Relaxed structures from a DFT study of Al at the Σ7 (321)[-111] symmetric tilt grain boundary in bcc Mo

They can include metastable forms and reference structures, such as a clean host or a free molecule. Learned potentials proposed many of the starting structures, and made any amorphous part.

A periodic cell (AlMo149), relaxed in r2SCAN with the first 20 atoms held:
150
Lattice="7.2764 6.8065 0 -6.3669 6.8065 0 0 0 25.7458" pbc="T T T"
Mo -0.894 1.156 0.536
Mo -4.533 7.961 0.536
Mo -1.804 7.962 0.536
Mo 0.925 7.962 0.536
Mo 3.654 7.962 0.536
Mo -1.869 3.673 0.943
Mo 0.859 3.672 0.943
Mo 3.588 3.673 0.943
Mo -0.05 10.479 0.943
Mo 2.678 10.479 0.943
Mo 0.036 1.312 23.963
Mo -3.602 8.119 23.963
Mo -0.873 8.119 23.963
Mo 1.855 8.119 23.963
Mo 4.584 8.119 23.963
Mo -2.767 5.698 24.999
Mo -0.039 5.698 24.999
Mo 2.69 5.698 24.999
Mo 5.419 5.698 24.999
Mo 1.78 12.504 24.999
Mo -5.476 5.997 2.046
Mo -2.747 5.996 2.046
Mo -0.019 5.998 2.046
Mo 2.71 5.998 2.046
Mo 5.438 5.996 2.046
Mo -0.023 1.683 2.9
Mo -3.66 8.491 2.899
Mo -0.932 8.49 2.9
Mo 1.797 8.491 2.899
Mo 4.524 8.49 2.901
Mo -3.652 4.07 3.64
Mo -0.922 4.069 3.64
Mo 1.807 4.069 3.636
Mo -1.833 10.876 3.64
Mo 0.895 10.875 3.641
Mo -4.583 6.501 4.541
Mo -1.853 6.504 4.54
Mo 0.875 6.503 4.541
Mo 3.604 6.503 4.543
Mo 6.332 6.502 4.542
Mo -1.854 2.135 5.378
Mo 0.875 2.135 5.376
Mo -2.762 8.942 5.378
Mo -0.031 8.944 5.377
Mo 2.695 8.944 5.379
Mo -2.755 4.553 6.195
Mo -0.024 4.554 6.192
Mo 2.706 4.554 6.2
Mo -0.935 11.36 6.197
Mo 1.792 11.361 6.2
Mo -0.031 0.188 7.056
Mo -3.668 6.994 7.052
Mo -0.936 6.994 7.054
Mo 1.794 6.996 7.058
Mo 4.519 6.992 7.056
Mo -0.942 2.615 7.922
Mo 1.787 2.616 7.918
Mo -1.847 9.421 7.923
Mo 0.876 9.421 7.928
Mo 3.605 9.42 7.928
Mo -4.573 5.023 8.708
Mo -1.84 5.029 8.705
Mo 0.886 5.024 8.7
Mo 3.615 5.025 8.716
Mo -0.037 11.831 8.726
Mo -5.48 7.488 9.565
Mo -2.746 7.491 9.559
Mo -0.012 7.489 9.57
Mo 2.704 7.486 9.571
Mo 5.433 7.486 9.572
Mo -2.748 3.066 10.533
Mo -0.023 3.063 10.53
Mo 2.709 3.056 10.512
Mo 1.8 9.872 10.544
Mo -0.928 9.868 10.551
Mo -3.69 5.475 11.101
Mo -0.966 5.474 11.091
Mo 1.739 5.46 11.099
Mo 4.444 5.473 11.14
Mo 0.848 12.283 11.103
Mo -0.893 1.12 12.115
Mo -4.541 7.908 12.105
Mo -1.804 7.911 12.116
Mo 0.937 7.9 12.137
Mo 3.663 7.913 12.139
Mo -2.747 5.697 13.414
Mo -0.017 5.68 13.408
Al 2.737 5.689 13.438
Mo 5.455 5.696 13.414
Mo 1.801 12.49 13.411
Mo -2.642 9.945 13.75
Mo -1.755 3.173 13.794
Mo 0.99 3.235 13.78
Mo 0.064 9.974 13.807
Mo 2.79 9.98 13.813
Mo 0.96 7.622 14.893
Mo -4.525 7.657 14.905
Mo -1.791 7.653 14.905
Mo 3.69 7.672 14.918
Mo 6.407 7.666 14.905
Mo 4.539 5.159 15.726
Mo -3.614 5.146 15.763
Mo -0.891 5.139 15.771
Mo 1.829 5.142 15.79
Mo 0.931 11.95 15.763
Mo 0.011 2.759 16.5
Mo 2.742 2.759 16.505
Mo -0.888 9.558 16.488
Mo 1.833 9.566 16.507
Mo 4.56 9.562 16.511
Mo -5.425 7.125 17.402
Mo -2.698 7.131 17.402
Mo 0.033 7.131 17.398
Mo 2.764 7.124 17.413
Mo 5.494 7.126 17.407
Mo -1.787 4.686 18.241
Mo 0.938 4.679 18.25
Mo 3.671 4.679 18.238
Mo 0.019 11.489 18.225
Mo 2.756 11.485 18.238
Mo -0.892 2.26 19.057
Mo 1.837 2.261 19.058
Mo -1.8 9.068 19.056
Mo 0.926 9.064 19.058
Mo 3.656 9.066 19.059
Mo -3.619 6.622 19.918
Mo -0.89 6.618 19.916
Mo 1.841 6.621 19.915
Mo 4.571 6.619 19.917
Mo 0.931 13.426 19.918
Mo -2.71 4.188 20.788
Mo 0.019 4.187 20.793
Mo 2.751 4.187 20.783
Mo -0.888 10.992 20.786
Mo 1.837 10.995 20.785
Mo 0.919 1.775 21.571
Mo -2.719 8.581 21.568
Mo 0.01 8.582 21.57
Mo 2.739 8.581 21.57
Mo 5.468 8.58 21.572
Mo -4.543 6.109 22.433
Mo -1.816 6.109 22.434
Mo 0.914 6.109 22.432
Mo 3.641 6.108 22.432
Mo 6.37 6.11 22.433
Mo -0.913 3.729 23.401
Mo 1.816 3.73 23.406
Mo -1.825 10.536 23.401
Mo 0.904 10.537 23.402
Mo 3.632 10.535 23.401

A periodic cell (AlMo149), relaxed in r2SCAN with the first 20 atoms held:
150
Lattice="7.2764 6.8065 0 -6.3669 6.8065 0 0 0 25.7458" pbc="T T T"
Mo -0.894 1.156 0.536
Mo -4.533 7.961 0.536
Mo -1.804 7.962 0.536
Mo 0.925 7.962 0.536
Mo 3.654 7.962 0.536
Mo -1.869 3.673 0.943
Mo 0.859 3.672 0.943
Mo 3.588 3.673 0.943
Mo -0.05 10.479 0.943
Mo 2.678 10.479 0.943
Mo 0.036 1.312 23.963
Mo -3.602 8.119 23.963
Mo -0.873 8.119 23.963
Mo 1.855 8.119 23.963
Mo 4.584 8.119 23.963
Mo -2.767 5.698 24.999
Mo -0.039 5.698 24.999
Mo 2.69 5.698 24.999
Mo 5.419 5.698 24.999
Mo 1.78 12.504 24.999
Mo -5.483 6.012 2.047
Mo -2.755 6.011 2.048
Mo -0.026 6.012 2.042
Mo 2.704 6.013 2.047
Mo 5.431 6.011 2.047
Mo -0.031 1.707 2.897
Mo -3.671 8.513 2.899
Mo -0.942 8.515 2.9
Mo 1.788 8.516 2.899
Mo 4.518 8.517 2.898
Mo -3.662 4.099 3.642
Mo -0.932 4.098 3.638
Mo 1.795 4.096 3.628
Mo -1.841 10.904 3.642
Mo 0.888 10.903 3.641
Mo -4.592 6.537 4.541
Mo -1.863 6.54 4.54
Mo 0.866 6.539 4.543
Mo 3.593 6.54 4.541
Mo 6.324 6.538 4.541
Mo -1.863 2.179 5.38
Mo 0.864 2.179 5.383
Mo -2.776 8.987 5.38
Mo -0.046 8.989 5.38
Mo 2.683 8.987 5.379
Mo -2.768 4.6 6.198
Mo -0.033 4.604 6.189
Mo 2.695 4.601 6.186
Mo -0.943 11.406 6.194
Mo 1.771 11.41 6.21
Mo -0.036 0.24 7.049
Mo 1.773 7.063 7.049
Mo 4.508 7.052 7.042
Mo -3.681 7.048 7.055
Mo -0.953 7.056 7.055
Mo -0.96 2.669 7.924
Mo 1.771 2.673 7.931
Mo -1.866 9.482 7.929
Mo 0.871 9.477 7.937
Mo 3.59 9.486 7.927
Mo 3.573 5.074 8.648
Mo -4.592 5.086 8.708
Mo -1.857 5.085 8.699
Mo 0.861 5.072 8.679
Mo -0.068 11.903 8.737
Mo 5.444 7.588 9.543
Mo 2.724 7.541 9.574
Mo -5.478 7.577 9.571
Mo -2.766 7.57 9.568
Mo -0.041 7.579 9.565
Mo -2.754 3.136 10.555
Mo -0.016 3.129 10.56
Mo 2.724 3.166 10.591
Mo -0.921 9.918 10.583
Mo 1.791 9.935 10.561
Mo 1.713 5.563 11.041
Al 4.415 5.585 11.024
Mo -3.708 5.545 11.074
Mo -0.979 5.553 11.069
Mo 0.815 12.35 11.097
Mo -0.918 1.106 12.118
Mo -4.541 7.929 12.141
Mo -1.811 7.92 12.138
Mo 0.931 7.928 12.137
Mo 3.657 7.942 12.138
Mo 2.775 5.566 13.315
Mo -2.733 5.615 13.386
Mo 0.011 5.608 13.382
Mo 5.484 5.558 13.372
Mo 1.823 12.42 13.391
Mo -1.753 3.101 13.825
Mo 0.963 3.096 13.824
Mo 0.07 9.9 13.818
Mo 2.802 9.912 13.827
Mo -2.675 9.899 13.85
Mo -4.512 7.565 14.916
Mo -1.774 7.566 14.917
Mo 0.967 7.552 14.904
Mo 3.683 7.56 14.896
Mo 6.397 7.56 14.897
Mo 1.864 5.087 15.739
Mo 4.593 5.08 15.734
Mo -3.602 5.083 15.76
Mo -0.873 5.081 15.752
Mo 0.943 11.888 15.758
Mo 0.027 2.695 16.505
Mo 2.757 2.697 16.508
Mo -0.878 9.498 16.508
Mo 1.847 9.498 16.503
Mo 4.575 9.499 16.502
Mo -5.416 7.07 17.404
Mo -2.685 7.068 17.406
Mo 0.048 7.066 17.401
Mo 2.779 7.063 17.395
Mo 5.501 7.067 17.399
Mo -1.779 4.63 18.238
Mo 0.948 4.63 18.233
Mo 3.676 4.631 18.235
Mo 0.037 11.437 18.239
Mo 2.767 11.435 18.239
Mo -0.884 2.215 19.058
Mo 1.845 2.214 19.059
Mo -1.792 9.02 19.058
Mo 0.94 9.018 19.057
Mo 3.665 9.019 19.056
Mo -3.61 6.581 19.918
Mo -0.881 6.581 19.916
Mo 1.847 6.581 19.915
Mo 4.576 6.582 19.916
Mo 0.937 13.387 19.918
Mo -2.702 4.157 20.787
Mo 0.028 4.157 20.788
Mo 2.756 4.157 20.783
Mo -0.883 10.963 20.785
Mo 1.846 10.963 20.788
Mo 0.925 1.749 21.569
Mo -2.713 8.555 21.569
Mo 0.016 8.555 21.569
Mo 2.744 8.556 21.569
Mo 5.472 8.555 21.569
Mo -4.539 6.092 22.434
Mo -1.811 6.093 22.435
Mo 0.918 6.092 22.433
Mo 3.646 6.091 22.433
Mo 6.375 6.092 22.434
Mo -0.911 3.72 23.405
Mo 1.817 3.722 23.406
Mo -1.821 10.528 23.403
Mo 0.908 10.527 23.404
Mo 3.637 10.527 23.406

A periodic cell (AlMo149), relaxed in r2SCAN with the first 20 atoms held:
150
Lattice="7.2764 6.8065 0 -6.3669 6.8065 0 0 0 25.7458" pbc="T T T"
Mo -0.894 1.156 0.536
Mo -4.533 7.961 0.536
Mo -1.804 7.962 0.536
Mo 0.925 7.962 0.536
Mo 3.654 7.962 0.536
Mo -1.869 3.673 0.943
Mo 0.859 3.672 0.943
Mo 3.588 3.673 0.943
Mo -0.05 10.479 0.943
Mo 2.678 10.479 0.943
Mo 0.036 1.312 23.963
Mo -3.602 8.119 23.963
Mo -0.873 8.119 23.963
Mo 1.855 8.119 23.963
Mo 4.584 8.119 23.963
Mo -2.767 5.698 24.999
Mo -0.039 5.698 24.999
Mo 2.69 5.698 24.999
Mo 5.419 5.698 24.999
Mo 1.78 12.504 24.999
Mo -5.469 5.998 2.044
Mo -2.737 5.996 2.04
Mo -0.011 5.997 2.044
Mo 2.717 5.997 2.043
Mo 5.445 5.998 2.044
Mo -0.015 1.685 2.896
Mo -3.652 8.489 2.9
Mo -0.925 8.489 2.898
Mo 1.805 8.489 2.898
Mo 4.533 8.491 2.897
Mo -3.642 4.07 3.637
Mo -0.912 4.068 3.64
Mo 1.817 4.069 3.638
Mo -1.822 10.875 3.638
Mo 0.905 10.874 3.636
Mo -4.568 6.503 4.534
Mo -1.839 6.503 4.542
Mo 0.89 6.503 4.539
Mo 3.616 6.504 4.541
Mo 6.346 6.504 4.537
Mo -1.836 2.139 5.373
Mo 0.894 2.134 5.38
Mo -2.747 8.943 5.379
Mo -0.018 8.943 5.376
Mo 2.712 8.943 5.373
Mo -2.736 4.557 6.197
Mo -0.004 4.556 6.197
Mo 2.721 4.556 6.192
Mo -0.917 11.361 6.194
Mo 1.811 11.363 6.196
Mo -0.007 0.193 7.05
Mo -3.643 6.994 7.052
Mo -0.913 6.993 7.052
Mo 1.803 6.997 7.062
Mo 4.54 6.995 7.051
Mo -0.917 2.618 7.921
Mo 1.81 2.622 7.924
Mo -1.832 9.424 7.918
Mo 0.906 9.42 7.911
Mo 3.628 9.422 7.916
Mo -4.554 5.023 8.704
Mo -1.818 5.023 8.7
Mo 0.919 5.021 8.712
Mo 3.635 5.035 8.705
Mo -0.003 11.834 8.702
Mo -2.737 7.486 9.547
Mo -5.456 7.492 9.563
Mo -0.016 7.5 9.599
Mo 2.736 7.49 9.56
Mo 5.46 7.498 9.569
Mo -2.721 3.065 10.524
Mo 0.011 3.072 10.519
Mo -0.87 9.906 10.462
Mo 1.844 9.895 10.519
Mo 2.761 3.035 10.569
Mo -3.662 5.502 11.102
Mo -0.94 5.467 11.089
Mo 1.793 5.47 11.103
Mo 4.514 5.481 11.107
Mo 0.878 12.285 11.098
Mo -0.846 1.116 12.121
Mo -4.541 7.906 12.13
Al -1.736 7.948 12.103
Mo 1.029 7.94 12.12
Mo 3.678 7.924 12.124
Mo -2.756 5.672 13.422
Mo -0.038 5.722 13.404
Mo 2.699 5.683 13.421
Mo 5.442 5.69 13.417
Mo 1.798 12.479 13.418
Mo -1.779 3.169 13.799
Mo 0.931 3.187 13.796
Mo -2.737 10.005 13.815
Mo 0.037 9.953 13.777
Mo 2.761 9.97 13.83
Mo -4.562 7.637 14.925
Mo 0.908 7.644 14.916
Mo 3.642 7.646 14.923
Mo 6.362 7.644 14.912
Mo -1.839 7.659 14.876
Mo -3.628 5.135 15.766
Mo -0.901 5.139 15.766
Mo 1.819 5.14 15.768
Mo 4.554 5.138 15.769
Mo 0.913 11.937 15.769
Mo -0.009 2.755 16.506
Mo 2.717 2.758 16.495
Mo -0.919 9.555 16.506
Mo 1.811 9.56 16.507
Mo 4.543 9.56 16.515
Mo -5.445 7.119 17.409
Mo -2.717 7.121 17.397
Mo 0.006 7.122 17.398
Mo 2.74 7.117 17.41
Mo 5.472 7.118 17.411
Mo -1.807 4.677 18.244
Mo 0.92 4.675 18.246
Mo 3.649 4.676 18.244
Mo 0.009 11.479 18.244
Mo 2.74 11.484 18.248
Mo -0.906 2.254 19.065
Mo 1.822 2.252 19.061
Mo -1.818 9.059 19.058
Mo 0.912 9.06 19.063
Mo 3.641 9.06 19.063
Mo -3.631 6.615 19.923
Mo -0.904 6.616 19.919
Mo 1.824 6.617 19.92
Mo 4.556 6.615 19.922
Mo 0.917 13.422 19.924
Mo -2.718 4.185 20.791
Mo 0.01 4.184 20.79
Mo 2.738 4.184 20.789
Mo -0.9 10.989 20.79
Mo 1.829 10.989 20.788
Mo 0.912 1.772 21.572
Mo -2.727 8.579 21.572
Mo 0.001 8.58 21.571
Mo 2.73 8.578 21.572
Mo 5.459 8.58 21.573
Mo -4.549 6.107 22.435
Mo -1.82 6.107 22.433
Mo 0.907 6.106 22.434
Mo 3.636 6.107 22.434
Mo 6.365 6.106 22.435
Mo -0.919 3.729 23.404
Mo 1.809 3.729 23.404
Mo -1.829 10.535 23.404
Mo 0.9 10.535 23.405
Mo 3.628 10.535 23.403

A periodic cell (AlMo149), relaxed in r2SCAN with the first 20 atoms held:
150
Lattice="7.2764 6.8065 0 -6.3669 6.8065 0 0 0 25.7458" pbc="T T T"
Mo -0.894 1.156 0.536
Mo -4.533 7.961 0.536
Mo -1.804 7.962 0.536
Mo 0.925 7.962 0.536
Mo 3.654 7.962 0.536
Mo -1.869 3.673 0.943
Mo 0.859 3.672 0.943
Mo 3.588 3.673 0.943
Mo -0.05 10.479 0.943
Mo 2.678 10.479 0.943
Mo 0.036 1.312 23.963
Mo -3.602 8.119 23.963
Mo -0.873 8.119 23.963
Mo 1.855 8.119 23.963
Mo 4.584 8.119 23.963
Mo -2.767 5.698 24.999
Mo -0.039 5.698 24.999
Mo 2.69 5.698 24.999
Mo 5.419 5.698 24.999
Mo 1.78 12.504 24.999
Mo -5.476 5.998 2.045
Mo -2.748 5.998 2.045
Mo -0.02 5.997 2.045
Mo 2.709 5.998 2.045
Mo 5.438 5.997 2.044
Mo -0.024 1.683 2.9
Mo -3.661 8.49 2.899
Mo -0.932 8.491 2.899
Mo 1.795 8.49 2.9
Mo 4.523 8.491 2.899
Mo -3.653 4.071 3.639
Mo -0.923 4.07 3.637
Mo 1.804 4.07 3.638
Mo -1.834 10.876 3.639
Mo 0.895 10.877 3.637
Mo -4.583 6.504 4.54
Mo -1.853 6.505 4.541
Mo 0.874 6.504 4.541
Mo 3.602 6.504 4.54
Mo 6.331 6.504 4.54
Mo -1.855 2.138 5.374
Mo 0.876 2.138 5.375
Mo -2.763 8.945 5.375
Mo -0.035 8.945 5.376
Mo 2.693 8.944 5.376
Mo -2.753 4.557 6.193
Mo -0.027 4.556 6.195
Mo 2.703 4.556 6.194
Mo -0.936 11.362 6.194
Mo 1.793 11.362 6.194
Mo -0.03 0.192 7.048
Mo -3.666 6.998 7.051
Mo -0.941 6.997 7.057
Mo 1.786 6.999 7.056
Mo 4.517 6.998 7.052
Mo -0.942 2.618 7.919
Mo 1.789 2.617 7.919
Mo -1.852 9.423 7.924
Mo 0.876 9.424 7.923
Mo 3.605 9.425 7.92
Mo -4.572 5.031 8.699
Mo -1.842 5.03 8.711
Mo 0.884 5.03 8.706
Mo 3.609 5.029 8.705
Mo -0.03 11.833 8.702
Mo -5.48 7.49 9.56
Mo -2.748 7.494 9.579
Mo -0.027 7.495 9.58
Mo 2.704 7.494 9.567
Mo 5.431 7.493 9.562
Mo -2.746 3.069 10.528
Mo -0.022 3.067 10.516
Mo 2.704 3.069 10.529
Mo -0.933 9.872 10.535
Mo 1.799 9.879 10.526
Mo -3.692 5.473 11.099
Mo -0.958 5.472 11.111
Mo 1.753 5.471 11.107
Mo 4.487 5.476 11.098
Mo 0.853 12.288 11.088
Mo -0.901 1.104 12.12
Mo -4.547 7.911 12.103
Mo 0.926 7.926 12.12
Mo 3.654 7.916 12.118
Mo -1.827 7.919 12.165
Mo -2.759 5.667 13.407
Mo 2.693 5.683 13.415
Mo 5.446 5.68 13.412
Mo 1.792 12.463 13.408
Mo -0.06 5.739 13.45
Mo -1.771 3.168 13.795
Mo 0.951 3.172 13.761
Mo 0.012 9.941 13.835
Mo -2.713 10.02 13.754
Mo 2.767 9.96 13.781
Mo -4.54 7.63 14.893
Mo 0.986 7.649 14.933
Mo 3.666 7.642 14.917
Mo 6.409 7.647 14.911
Al -1.758 7.66 14.936
Mo -0.889 5.128 15.78
Mo 1.841 5.141 15.769
Mo -3.607 5.154 15.767
Mo 4.572 5.152 15.766
Mo 0.939 11.945 15.769
Mo 2.774 2.719 16.452
Mo 0.021 2.756 16.5
Mo -0.874 9.582 16.536
Mo 1.849 9.569 16.516
Mo 4.562 9.556 16.503
Mo -5.425 7.118 17.404
Mo -2.711 7.109 17.436
Mo 0.006 7.13 17.381
Mo 2.767 7.118 17.416
Mo 5.495 7.125 17.404
Mo 0.954 4.663 18.234
Mo 3.667 4.679 18.24
Mo 0.03 11.482 18.242
Mo 2.755 11.476 18.246
Mo -1.787 4.667 18.25
Mo -0.889 2.256 19.056
Mo 1.836 2.262 19.058
Mo -1.802 9.063 19.063
Mo 0.932 9.058 19.069
Mo 3.659 9.058 19.064
Mo -3.612 6.614 19.919
Mo -0.883 6.611 19.924
Mo 1.832 6.616 19.909
Mo 4.571 6.612 19.92
Mo 0.936 13.425 19.921
Mo -2.707 4.185 20.787
Mo 0.023 4.184 20.788
Mo 2.749 4.181 20.788
Mo -0.888 10.99 20.787
Mo 1.841 10.992 20.785
Mo 0.923 1.768 21.564
Mo -2.719 8.579 21.567
Mo 0.012 8.578 21.57
Mo 2.741 8.577 21.571
Mo 5.47 8.58 21.573
Mo -4.543 6.106 22.439
Mo -1.813 6.108 22.429
Mo 0.917 6.106 22.434
Mo 3.643 6.108 22.432
Mo 6.372 6.107 22.435
Mo -0.913 3.729 23.398
Mo 1.815 3.729 23.403
Mo -1.823 10.535 23.404
Mo 0.904 10.534 23.405
Mo 3.632 10.536 23.403

A periodic cell (AlMo149), relaxed in r2SCAN with the first 20 atoms held:
150
Lattice="7.2764 6.8065 0 -6.3669 6.8065 0 0 0 25.7458" pbc="T T T"
Mo -0.894 1.156 0.536
Mo -4.533 7.961 0.536
Mo -1.804 7.962 0.536
Mo 0.925 7.962 0.536
Mo 3.654 7.962 0.536
Mo -1.869 3.673 0.943
Mo 0.859 3.672 0.943
Mo 3.588 3.673 0.943
Mo -0.05 10.479 0.943
Mo 2.678 10.479 0.943
Mo 0.036 1.312 23.963
Mo -3.602 8.119 23.963
Mo -0.873 8.119 23.963
Mo 1.855 8.119 23.963
Mo 4.584 8.119 23.963
Mo -2.767 5.698 24.999
Mo -0.039 5.698 24.999
Mo 2.69 5.698 24.999
Mo 5.419 5.698 24.999
Mo 1.78 12.504 24.999
Mo -5.468 5.998 2.034
Mo -2.743 6.001 2.048
Mo -0.011 5.999 2.043
Mo 2.713 6.002 2.046
Mo 5.444 6 2.041
Mo -0.017 1.689 2.902
Mo -3.658 8.497 2.902
Mo -0.926 8.497 2.897
Mo 1.803 8.496 2.898
Mo 4.531 8.499 2.896
Mo -3.645 4.08 3.64
Mo -0.916 4.079 3.639
Mo 1.812 4.075 3.64
Mo -1.826 10.883 3.639
Mo 0.901 10.885 3.641
Mo -4.572 6.513 4.539
Mo -1.838 6.514 4.538
Mo 0.876 6.515 4.547
Mo 3.614 6.511 4.539
Mo 6.344 6.517 4.536
Mo -1.842 2.152 5.378
Mo 0.882 2.157 5.378
Mo -2.754 8.956 5.372
Mo -0.022 8.958 5.37
Mo 2.706 8.957 5.373
Mo -2.741 4.566 6.188
Mo -0.004 4.56 6.198
Mo 2.712 4.575 6.192
Mo -0.928 11.372 6.193
Mo 1.803 11.373 6.189
Mo -0.019 0.198 7.044
Mo -3.663 7.005 7.018
Mo 1.801 7.012 7.043
Mo -0.948 7.018 7.077
Mo 4.532 7.018 7.055
Mo -0.929 2.645 7.921
Mo 1.822 2.611 7.95
Mo 3.618 9.438 7.919
Mo -1.828 9.467 7.898
Mo 0.9 9.454 7.91
Mo -1.832 5.024 8.685
Mo 0.898 5.045 8.698
Mo -4.544 5.068 8.702
Mo 3.628 5.061 8.701
Mo -0.005 11.85 8.694
Mo -5.499 7.513 9.563
Al -2.734 7.529 9.572
Mo 0.025 7.528 9.552
Mo 2.717 7.516 9.562
Mo 5.465 7.521 9.563
Mo -2.73 3.08 10.538
Mo 2.706 3.13 10.542
Mo -0.934 9.874 10.496
Mo 1.819 9.895 10.537
Mo -0.005 3.106 10.559
Mo -3.698 5.472 11.103
Mo 1.769 5.509 11.091
Mo 4.518 5.502 11.09
Mo -0.985 5.558 11.052
Mo 0.853 12.292 11.089
Mo -0.869 1.118 12.139
Mo -4.472 7.912 12.075
Mo 0.936 7.936 12.13
Mo 3.671 7.915 12.111
Mo -1.768 7.957 12.149
Mo -0.027 5.638 13.387
Mo -2.743 5.657 13.406
Mo 2.708 5.662 13.405
Mo 5.437 5.674 13.417
Mo 1.796 12.461 13.407
Mo -1.764 3.132 13.812
Mo 0.962 3.135 13.812
Mo -2.673 9.953 13.805
Mo 0.054 9.953 13.812
Mo 2.776 9.956 13.803
Mo -4.537 7.625 14.888
Mo -1.797 7.618 14.914
Mo 0.921 7.614 14.911
Mo 3.647 7.622 14.913
Mo 6.38 7.618 14.924
Mo -3.622 5.122 15.764
Mo -0.891 5.119 15.758
Mo 1.834 5.117 15.761
Mo 4.561 5.119 15.768
Mo 0.927 11.928 15.767
Mo 0.006 2.732 16.508
Mo 2.735 2.73 16.505
Mo -0.905 9.54 16.506
Mo 1.823 9.542 16.505
Mo 4.551 9.542 16.508
Mo -5.432 7.103 17.409
Mo -2.708 7.101 17.404
Mo 0.025 7.102 17.407
Mo 2.752 7.103 17.406
Mo 5.48 7.103 17.411
Mo -1.798 4.661 18.243
Mo 0.931 4.66 18.243
Mo 3.658 4.66 18.243
Mo 0.02 11.468 18.244
Mo 2.75 11.467 18.244
Mo -0.899 2.242 19.062
Mo 1.831 2.241 19.061
Mo -1.807 9.048 19.062
Mo 0.921 9.048 19.061
Mo 3.649 9.048 19.062
Mo -3.623 6.605 19.92
Mo -0.894 6.604 19.918
Mo 1.834 6.605 19.921
Mo 4.562 6.605 19.921
Mo 0.925 13.412 19.92
Mo -2.713 4.176 20.789
Mo 0.016 4.176 20.79
Mo 2.744 4.176 20.79
Mo -0.894 10.982 20.79
Mo 1.835 10.983 20.788
Mo 0.917 1.766 21.571
Mo -2.721 8.571 21.572
Mo 0.007 8.572 21.571
Mo 2.736 8.572 21.572
Mo 5.465 8.572 21.572
Mo -4.546 6.103 22.434
Mo -1.817 6.102 22.435
Mo 0.911 6.102 22.435
Mo 3.64 6.103 22.435
Mo 6.369 6.102 22.435
Mo -0.917 3.726 23.404
Mo 1.813 3.725 23.405
Mo -1.826 10.532 23.405
Mo 0.902 10.532 23.405
Mo 3.631 10.533 23.404
